Relaxed structures: I41/amd Mo2N(001) on R-3m Ba3Nb2O8(0001)

5 cells of Mo2N(001) on 3 of Ba3Nb2O8(0001), with [110] along [1-210]; the film is strained by +3.7% and −0.2% in the plane and −1.5% along its normal. The learned potential PET-MAD placed the film on the substrate, for up to three pairs of terminations. DFT then relaxed up to 6 Å on each side of the interface, with the rest of the substrate held and the rest of the film rigid, and the same atoms of each slab alone.

The strained slab of I41/amd Mo2N(001) alone (60 Mo and 30 N atoms), relaxed in r2SCAN+rVV10:
90
Lattice="6.0061 0 0 -3.003 15.6042 0 0 0 24" pbc="T T F"
N 3.194 2.27 6.905
N 0.191 5.39 6.905
N 3.194 8.511 6.905
N 0.19 11.632 6.905
N -2.812 14.753 6.905
Mo 1.705 0.692 7.161
Mo 4.708 3.812 7.161
Mo 1.705 6.933 7.161
Mo -1.298 10.054 7.161
Mo 1.705 13.175 7.161
Mo 4.693 0.71 7.278
Mo 1.69 3.831 7.278
Mo -1.313 6.952 7.278
Mo 1.69 10.073 7.278
Mo -1.313 13.193 7.278
Mo 0.197 2.266 8.89
Mo 3.2 5.387 8.89
Mo 0.197 8.508 8.89
Mo 3.2 11.629 8.89
Mo 0.197 14.749 8.89
Mo 3.171 2.27 9.04
Mo 0.168 5.391 9.04
Mo 3.171 8.512 9.04
Mo 0.168 11.633 9.04
Mo -2.835 14.753 9.04
N 1.676 0.709 9.144
N 4.679 3.83 9.144
N 1.676 6.951 9.144
N -1.327 10.072 9.144
N 1.676 13.192 9.144
Mo 4.681 0.711 10.896
Mo 1.677 3.832 10.896
Mo -1.326 6.953 10.896
Mo 1.677 10.074 10.896
Mo -1.325 13.195 10.896
N 0.172 2.263 11.003
N 3.175 5.384 11.003
N 0.172 8.505 11.003
N 3.175 11.626 11.003
N 0.172 14.747 11.003
Mo 1.671 0.677 11.209
Mo 4.674 3.797 11.209
Mo 1.671 6.918 11.209
Mo -1.332 10.039 11.209
Mo 1.671 13.16 11.209
Mo 3.185 2.255 12.792
Mo 0.182 5.376 12.792
Mo 3.185 8.497 12.792
Mo 0.182 11.618 12.792
Mo -2.821 14.738 12.792
N 4.639 0.648 12.971
N 1.636 3.769 12.971
N 4.639 6.89 12.971
N 1.636 10.011 12.971
N -1.367 13.131 12.971
Mo 0.167 2.215 13.085
Mo 3.17 5.336 13.085
Mo 0.167 8.457 13.085
Mo 3.17 11.577 13.085
Mo 0.167 14.698 13.085
N 3.135 2.236 14.838
N 0.132 5.357 14.838
N 3.135 8.478 14.838
N 0.132 11.598 14.838
N 3.135 14.719 14.838
Mo 1.626 0.704 14.935
Mo 4.629 3.824 14.935
Mo 1.626 6.945 14.935
Mo -1.377 10.066 14.935
Mo 1.626 13.187 14.935
Mo 4.685 0.67 15.071
Mo 1.682 3.791 15.071
Mo -1.321 6.912 15.071
Mo 1.682 10.033 15.071
Mo -1.321 13.154 15.071
Mo 0.152 2.265 16.733
Mo 3.155 5.386 16.733
Mo 0.152 8.507 16.733
Mo 3.155 11.627 16.733
Mo 0.152 14.748 16.733
Mo 3.277 2.164 16.808
Mo 0.274 5.285 16.808
Mo 3.277 8.406 16.808
Mo 0.274 11.527 16.808
Mo -2.729 14.647 16.808
N 1.634 0.733 17.07
N 4.637 3.854 17.07
N 1.634 6.975 17.07
N -1.369 10.096 17.07
N 1.634 13.216 17.07
